Relaxed structures from a DFT study of Mn on Ga's site at the P core of the 30° Shockley partial in GaP (F-43m)

They can include metastable forms and reference structures, such as a clean host or a free molecule. Learned potentials proposed many of the starting structures, and made any amorphous part.

The host alone in the perfect supercell (288 Ga and 288 P atoms), relaxed in r2SCAN:
576
Lattice="20.0321 -18.8864 0 20.0321 18.8864 0 0 0 15.4207" pbc="T T T"
P 20.032 -16.526 0
Ga 22.258 -15.739 0
P 15.581 -13.378 0
P 22.258 -13.378 0
Ga 17.806 -12.591 0
Ga 24.484 -12.591 0
P 11.129 -10.23 0
P 17.806 -10.23 0
P 24.484 -10.23 0
Ga 13.355 -9.443 0
Ga 20.032 -9.443 0
Ga 26.709 -9.443 0
P 13.355 -7.082 0
P 20.032 -7.082 0
P 26.709 -7.082 0
Ga 8.903 -6.295 0
Ga 15.58 -6.295 0
Ga 22.258 -6.295 0
Ga 28.935 -6.295 0
P 8.903 -3.935 0
P 15.581 -3.935 0
P 22.258 -3.935 0
P 28.935 -3.935 0
P 35.613 -3.935 0
Ga 4.452 -3.148 0
Ga 11.129 -3.148 0
Ga 17.806 -3.148 0
Ga 24.484 -3.148 0
Ga 31.161 -3.148 0
P 4.452 -0.787 0
P 11.129 -0.787 0
P 17.806 -0.787 0
P 24.484 -0.787 0
P 31.161 -0.787 0
P 37.838 -0.787 0
Ga 0 0 0
Ga 6.677 0 0
Ga 13.355 0 0
Ga 20.032 0 0
Ga 26.709 0 0
Ga 33.387 0 0
P 6.677 2.361 0
P 13.355 2.361 0
P 20.032 2.361 0
P 26.709 2.361 0
P 33.387 2.361 0
Ga 8.903 3.148 0
Ga 15.581 3.148 0
Ga 22.258 3.148 0
Ga 28.935 3.148 0
Ga 35.613 3.148 0
P 8.903 5.508 0
P 15.58 5.508 0
P 22.258 5.508 0
P 28.935 5.508 0
Ga 11.129 6.295 0
Ga 17.806 6.295 0
Ga 24.484 6.295 0
Ga 31.161 6.295 0
P 11.129 8.656 0
P 17.806 8.656 0
P 24.484 8.656 0
Ga 13.355 9.443 0
Ga 20.032 9.443 0
Ga 26.709 9.443 0
P 13.355 11.804 0
P 20.032 11.804 0
P 26.709 11.804 0
Ga 15.58 12.591 0
Ga 22.258 12.591 0
P 22.258 14.952 0
Ga 17.806 15.739 0
Ga 18.919 -15.739 1.928
P 18.919 -13.378 1.928
P 25.597 -13.378 1.928
Ga 14.468 -12.591 1.928
Ga 21.145 -12.591 1.928
P 14.468 -10.23 1.928
P 21.145 -10.23 1.928
P 27.822 -10.23 1.928
Ga 10.016 -9.443 1.928
Ga 16.693 -9.443 1.928
Ga 23.371 -9.443 1.928
P 10.016 -7.082 1.928
P 16.693 -7.082 1.928
P 23.371 -7.082 1.928
P 30.048 -7.082 1.928
Ga 12.242 -6.295 1.928
Ga 18.919 -6.295 1.928
Ga 25.597 -6.295 1.928
Ga 32.274 -6.295 1.928
P 5.565 -3.935 1.928
P 12.242 -3.935 1.928
P 18.919 -3.935 1.928
P 25.597 -3.935 1.928
P 32.274 -3.935 1.928
Ga 7.79 -3.148 1.928
Ga 14.468 -3.148 1.928
Ga 21.145 -3.148 1.928
Ga 27.822 -3.148 1.928
Ga 34.5 -3.148 1.928
P 1.113 -0.787 1.928
P 7.79 -0.787 1.928
P 14.468 -0.787 1.928
P 21.145 -0.787 1.928
P 27.822 -0.787 1.928
P 34.5 -0.787 1.928
Ga 3.339 0 1.928
Ga 10.016 0 1.928
Ga 16.693 0 1.928
Ga 23.371 0 1.928
Ga 30.048 0 1.928
Ga 36.725 0 1.928
P 3.339 2.361 1.928
P 10.016 2.361 1.928
P 16.693 2.361 1.928
P 23.371 2.361 1.928
P 30.048 2.361 1.928
P 36.725 2.361 1.928
Ga 5.565 3.148 1.928
Ga 12.242 3.148 1.928
Ga 18.919 3.148 1.928
Ga 25.597 3.148 1.928
Ga 32.274 3.148 1.928
P 12.242 5.508 1.928
P 18.919 5.508 1.928
P 25.597 5.508 1.928
P 32.274 5.508 1.928
Ga 7.79 6.295 1.928
Ga 14.468 6.295 1.928
Ga 21.145 6.295 1.928
Ga 27.822 6.295 1.928
P 14.468 8.656 1.928
P 21.145 8.656 1.928
P 27.822 8.656 1.928
Ga 10.016 9.443 1.928
Ga 16.693 9.443 1.928
Ga 23.371 9.443 1.928
P 16.693 11.804 1.928
P 23.371 11.804 1.928
Ga 18.919 12.591 1.928
Ga 25.597 12.591 1.928
P 18.919 14.952 1.928
Ga 21.145 15.739 1.928
P 20.032 -16.526 3.855
Ga 22.258 -15.739 3.855
P 15.581 -13.378 3.855
P 22.258 -13.378 3.855
Ga 17.806 -12.591 3.855
Ga 24.484 -12.591 3.855
P 11.129 -10.23 3.855
P 17.806 -10.23 3.855
P 24.484 -10.23 3.855
Ga 13.355 -9.443 3.855
Ga 20.032 -9.443 3.855
Ga 26.709 -9.443 3.855
P 13.355 -7.082 3.855
P 20.032 -7.082 3.855
P 26.709 -7.082 3.855
Ga 8.903 -6.295 3.855
Ga 15.58 -6.295 3.855
Ga 22.258 -6.295 3.855
Ga 28.935 -6.295 3.855
P 8.903 -3.935 3.855
P 15.581 -3.935 3.855
P 22.258 -3.935 3.855
P 28.935 -3.935 3.855
P 35.613 -3.935 3.855
Ga 4.452 -3.148 3.855
Ga 11.129 -3.148 3.855
Ga 17.806 -3.148 3.855
Ga 24.484 -3.148 3.855
Ga 31.161 -3.148 3.855
P 4.452 -0.787 3.855
P 11.129 -0.787 3.855
P 17.806 -0.787 3.855
P 24.484 -0.787 3.855
P 31.161 -0.787 3.855
P 37.838 -0.787 3.855
Ga 0 0 3.855
Ga 6.677 0 3.855
Ga 13.355 0 3.855
Ga 20.032 0 3.855
Ga 26.709 0 3.855
Ga 33.387 0 3.855
P 6.677 2.361 3.855
P 13.355 2.361 3.855
P 20.032 2.361 3.855
P 26.709 2.361 3.855
P 33.387 2.361 3.855
Ga 8.903 3.148 3.855
Ga 15.581 3.148 3.855
Ga 22.258 3.148 3.855
Ga 28.935 3.148 3.855
Ga 35.613 3.148 3.855
P 8.903 5.508 3.855
P 15.58 5.508 3.855
P 22.258 5.508 3.855
P 28.935 5.508 3.855
Ga 11.129 6.295 3.855
Ga 17.806 6.295 3.855
Ga 24.484 6.295 3.855
Ga 31.161 6.295 3.855
P 11.129 8.656 3.855
P 17.806 8.656 3.855
P 24.484 8.656 3.855
Ga 13.355 9.443 3.855
Ga 20.032 9.443 3.855
Ga 26.709 9.443 3.855
P 13.355 11.804 3.855
P 20.032 11.804 3.855
P 26.709 11.804 3.855
Ga 15.58 12.591 3.855
Ga 22.258 12.591 3.855
P 22.258 14.952 3.855
Ga 17.806 15.739 3.855
Ga 18.919 -15.739 5.783
P 18.919 -13.378 5.783
P 25.597 -13.378 5.783
Ga 14.468 -12.591 5.783
Ga 21.145 -12.591 5.783
P 14.468 -10.23 5.783
P 21.145 -10.23 5.783
P 27.822 -10.23 5.783
Ga 10.016 -9.443 5.783
Ga 16.693 -9.443 5.783
Ga 23.371 -9.443 5.783
P 10.016 -7.082 5.783
P 16.693 -7.082 5.783
P 23.371 -7.082 5.783
P 30.048 -7.082 5.783
Ga 12.242 -6.295 5.783
Ga 18.919 -6.295 5.783
Ga 25.597 -6.295 5.783
Ga 32.274 -6.295 5.783
P 5.565 -3.935 5.783
P 12.242 -3.935 5.783
P 18.919 -3.935 5.783
P 25.597 -3.935 5.783
P 32.274 -3.935 5.783
Ga 7.79 -3.148 5.783
Ga 14.468 -3.148 5.783
Ga 21.145 -3.148 5.783
Ga 27.822 -3.148 5.783
Ga 34.5 -3.148 5.783
P 1.113 -0.787 5.783
P 7.79 -0.787 5.783
P 14.468 -0.787 5.783
P 21.145 -0.787 5.783
P 27.822 -0.787 5.783
P 34.5 -0.787 5.783
Ga 3.339 0 5.783
Ga 10.016 0 5.783
Ga 16.693 0 5.783
Ga 23.371 0 5.783
Ga 30.048 0 5.783
Ga 36.725 0 5.783
P 3.339 2.361 5.783
P 10.016 2.361 5.783
P 16.693 2.361 5.783
P 23.371 2.361 5.783
P 30.048 2.361 5.783
P 36.725 2.361 5.783
Ga 5.565 3.148 5.783
Ga 12.242 3.148 5.783
Ga 18.919 3.148 5.783
Ga 25.597 3.148 5.783
Ga 32.274 3.148 5.783
P 12.242 5.508 5.783
P 18.919 5.508 5.783
P 25.597 5.508 5.783
P 32.274 5.508 5.783
Ga 7.79 6.295 5.783
Ga 14.468 6.295 5.783
Ga 21.145 6.295 5.783
Ga 27.822 6.295 5.783
P 14.468 8.656 5.783
P 21.145 8.656 5.783
P 27.822 8.656 5.783
Ga 10.016 9.443 5.783
Ga 16.693 9.443 5.783
Ga 23.371 9.443 5.783
P 16.693 11.804 5.783
P 23.371 11.804 5.783
Ga 18.919 12.591 5.783
Ga 25.597 12.591 5.783
P 18.919 14.952 5.783
Ga 21.145 15.739 5.783
P 20.032 -16.526 7.71
Ga 22.258 -15.739 7.71
P 15.581 -13.378 7.71
P 22.258 -13.378 7.71
Ga 17.806 -12.591 7.71
Ga 24.484 -12.591 7.71
P 11.129 -10.23 7.71
P 17.806 -10.23 7.71
P 24.484 -10.23 7.71
Ga 13.355 -9.443 7.71
Ga 20.032 -9.443 7.71
Ga 26.709 -9.443 7.71
P 13.355 -7.082 7.71
P 20.032 -7.082 7.71
P 26.709 -7.082 7.71
Ga 8.903 -6.295 7.71
Ga 15.58 -6.295 7.71
Ga 22.258 -6.295 7.71
Ga 28.935 -6.295 7.71
P 8.903 -3.935 7.71
P 15.581 -3.935 7.71
P 22.258 -3.935 7.71
P 28.935 -3.935 7.71
P 35.613 -3.935 7.71
Ga 4.452 -3.148 7.71
Ga 11.129 -3.148 7.71
Ga 17.806 -3.148 7.71
Ga 24.484 -3.148 7.71
Ga 31.161 -3.148 7.71
P 4.452 -0.787 7.71
P 11.129 -0.787 7.71
P 17.806 -0.787 7.71
P 24.484 -0.787 7.71
P 31.161 -0.787 7.71
P 37.838 -0.787 7.71
Ga 0 0 7.71
Ga 6.677 0 7.71
Ga 13.355 0 7.71
Ga 20.032 0 7.71
Ga 26.709 0 7.71
Ga 33.387 0 7.71
P 6.677 2.361 7.71
P 13.355 2.361 7.71
P 20.032 2.361 7.71
P 26.709 2.361 7.71
P 33.387 2.361 7.71
Ga 8.903 3.148 7.71
Ga 15.581 3.148 7.71
Ga 22.258 3.148 7.71
Ga 28.935 3.148 7.71
Ga 35.613 3.148 7.71
P 8.903 5.508 7.71
P 15.58 5.508 7.71
P 22.258 5.508 7.71
P 28.935 5.508 7.71
Ga 11.129 6.295 7.71
Ga 17.806 6.295 7.71
Ga 24.484 6.295 7.71
Ga 31.161 6.295 7.71
P 11.129 8.656 7.71
P 17.806 8.656 7.71
P 24.484 8.656 7.71
Ga 13.355 9.443 7.71
Ga 20.032 9.443 7.71
Ga 26.709 9.443 7.71
P 13.355 11.804 7.71
P 20.032 11.804 7.71
P 26.709 11.804 7.71
Ga 15.58 12.591 7.71
Ga 22.258 12.591 7.71
P 22.258 14.952 7.71
Ga 17.806 15.739 7.71
Ga 18.919 -15.739 9.638
P 18.919 -13.378 9.638
P 25.597 -13.378 9.638
Ga 14.468 -12.591 9.638
Ga 21.145 -12.591 9.638
P 14.468 -10.23 9.638
P 21.145 -10.23 9.638
P 27.822 -10.23 9.638
Ga 10.016 -9.443 9.638
Ga 16.693 -9.443 9.638
Ga 23.371 -9.443 9.638
P 10.016 -7.082 9.638
P 16.693 -7.082 9.638
P 23.371 -7.082 9.638
P 30.048 -7.082 9.638
Ga 12.242 -6.295 9.638
Ga 18.919 -6.295 9.638
Ga 25.597 -6.295 9.638
Ga 32.274 -6.295 9.638
P 5.565 -3.935 9.638
P 12.242 -3.935 9.638
P 18.919 -3.935 9.638
P 25.597 -3.935 9.638
P 32.274 -3.935 9.638
Ga 7.79 -3.148 9.638
Ga 14.468 -3.148 9.638
Ga 21.145 -3.148 9.638
Ga 27.822 -3.148 9.638
Ga 34.5 -3.148 9.638
P 1.113 -0.787 9.638
P 7.79 -0.787 9.638
P 14.468 -0.787 9.638
P 21.145 -0.787 9.638
P 27.822 -0.787 9.638
P 34.5 -0.787 9.638
Ga 3.339 0 9.638
Ga 10.016 0 9.638
Ga 16.693 0 9.638
Ga 23.371 0 9.638
Ga 30.048 0 9.638
Ga 36.725 0 9.638
P 3.339 2.361 9.638
P 10.016 2.361 9.638
P 16.693 2.361 9.638
P 23.371 2.361 9.638
P 30.048 2.361 9.638
P 36.725 2.361 9.638
Ga 5.565 3.148 9.638
Ga 12.242 3.148 9.638
Ga 18.919 3.148 9.638
Ga 25.597 3.148 9.638
Ga 32.274 3.148 9.638
P 12.242 5.508 9.638
P 18.919 5.508 9.638
P 25.597 5.508 9.638
P 32.274 5.508 9.638
Ga 7.79 6.295 9.638
Ga 14.468 6.295 9.638
Ga 21.145 6.295 9.638
Ga 27.822 6.295 9.638
P 14.468 8.656 9.638
P 21.145 8.656 9.638
P 27.822 8.656 9.638
Ga 10.016 9.443 9.638
Ga 16.693 9.443 9.638
Ga 23.371 9.443 9.638
P 16.693 11.804 9.638
P 23.371 11.804 9.638
Ga 18.919 12.591 9.638
Ga 25.597 12.591 9.638
P 18.919 14.952 9.638
Ga 21.145 15.739 9.638
P 20.032 -16.526 11.566
Ga 22.258 -15.739 11.566
P 15.581 -13.378 11.566
P 22.258 -13.378 11.566
Ga 17.806 -12.591 11.566
Ga 24.484 -12.591 11.566
P 11.129 -10.23 11.566
P 17.806 -10.23 11.566
P 24.484 -10.23 11.566
Ga 13.355 -9.443 11.566
Ga 20.032 -9.443 11.566
Ga 26.709 -9.443 11.566
P 13.355 -7.082 11.566
P 20.032 -7.082 11.566
P 26.709 -7.082 11.566
Ga 8.903 -6.295 11.566
Ga 15.58 -6.295 11.566
Ga 22.258 -6.295 11.566
Ga 28.935 -6.295 11.566
P 8.903 -3.935 11.566
P 15.581 -3.935 11.566
P 22.258 -3.935 11.566
P 28.935 -3.935 11.566
P 35.613 -3.935 11.566
Ga 4.452 -3.148 11.566
Ga 11.129 -3.148 11.566
Ga 17.806 -3.148 11.566
Ga 24.484 -3.148 11.566
Ga 31.161 -3.148 11.566
P 4.452 -0.787 11.566
P 11.129 -0.787 11.566
P 17.806 -0.787 11.566
P 24.484 -0.787 11.566
P 31.161 -0.787 11.566
P 37.838 -0.787 11.566
Ga 0 0 11.566
Ga 6.677 0 11.566
Ga 13.355 0 11.566
Ga 20.032 0 11.566
Ga 26.709 0 11.566
Ga 33.387 0 11.566
P 6.677 2.361 11.566
P 13.355 2.361 11.566
P 20.032 2.361 11.566
P 26.709 2.361 11.566
P 33.387 2.361 11.566
Ga 8.903 3.148 11.566
Ga 15.581 3.148 11.566
Ga 22.258 3.148 11.566
Ga 28.935 3.148 11.566
Ga 35.613 3.148 11.566
P 8.903 5.508 11.566
P 15.58 5.508 11.566
P 22.258 5.508 11.566
P 28.935 5.508 11.566
Ga 11.129 6.295 11.566
Ga 17.806 6.295 11.566
Ga 24.484 6.295 11.566
Ga 31.161 6.295 11.566
P 11.129 8.656 11.566
P 17.806 8.656 11.566
P 24.484 8.656 11.566
Ga 13.355 9.443 11.566
Ga 20.032 9.443 11.566
Ga 26.709 9.443 11.566
P 13.355 11.804 11.566
P 20.032 11.804 11.566
P 26.709 11.804 11.566
Ga 15.58 12.591 11.566
Ga 22.258 12.591 11.566
P 22.258 14.952 11.566
Ga 17.806 15.739 11.566
Ga 18.919 -15.739 13.493
P 18.919 -13.378 13.493
P 25.597 -13.378 13.493
Ga 14.468 -12.591 13.493
Ga 21.145 -12.591 13.493
P 14.468 -10.23 13.493
P 21.145 -10.23 13.493
P 27.822 -10.23 13.493
Ga 10.016 -9.443 13.493
Ga 16.693 -9.443 13.493
Ga 23.371 -9.443 13.493
P 10.016 -7.082 13.493
P 16.693 -7.082 13.493
P 23.371 -7.082 13.493
P 30.048 -7.082 13.493
Ga 12.242 -6.295 13.493
Ga 18.919 -6.295 13.493
Ga 25.597 -6.295 13.493
Ga 32.274 -6.295 13.493
P 5.565 -3.935 13.493
P 12.242 -3.935 13.493
P 18.919 -3.935 13.493
P 25.597 -3.935 13.493
P 32.274 -3.935 13.493
Ga 7.79 -3.148 13.493
Ga 14.468 -3.148 13.493
Ga 21.145 -3.148 13.493
Ga 27.822 -3.148 13.493
Ga 34.5 -3.148 13.493
P 1.113 -0.787 13.493
P 7.79 -0.787 13.493
P 14.468 -0.787 13.493
P 21.145 -0.787 13.493
P 27.822 -0.787 13.493
P 34.5 -0.787 13.493
Ga 3.339 0 13.493
Ga 10.016 0 13.493
Ga 16.693 0 13.493
Ga 23.371 0 13.493
Ga 30.048 0 13.493
Ga 36.725 0 13.493
P 3.339 2.361 13.493
P 10.016 2.361 13.493
P 16.693 2.361 13.493
P 23.371 2.361 13.493
P 30.048 2.361 13.493
P 36.725 2.361 13.493
Ga 5.565 3.148 13.493
Ga 12.242 3.148 13.493
Ga 18.919 3.148 13.493
Ga 25.597 3.148 13.493
Ga 32.274 3.148 13.493
P 12.242 5.508 13.493
P 18.919 5.508 13.493
P 25.597 5.508 13.493
P 32.274 5.508 13.493
Ga 7.79 6.295 13.493
Ga 14.468 6.295 13.493
Ga 21.145 6.295 13.493
Ga 27.822 6.295 13.493
P 14.468 8.656 13.493
P 21.145 8.656 13.493
P 27.822 8.656 13.493
Ga 10.016 9.443 13.493
Ga 16.693 9.443 13.493
Ga 23.371 9.443 13.493
P 16.693 11.804 13.493
P 23.371 11.804 13.493
Ga 18.919 12.591 13.493
Ga 25.597 12.591 13.493
P 18.919 14.952 13.493
Ga 21.145 15.739 13.493
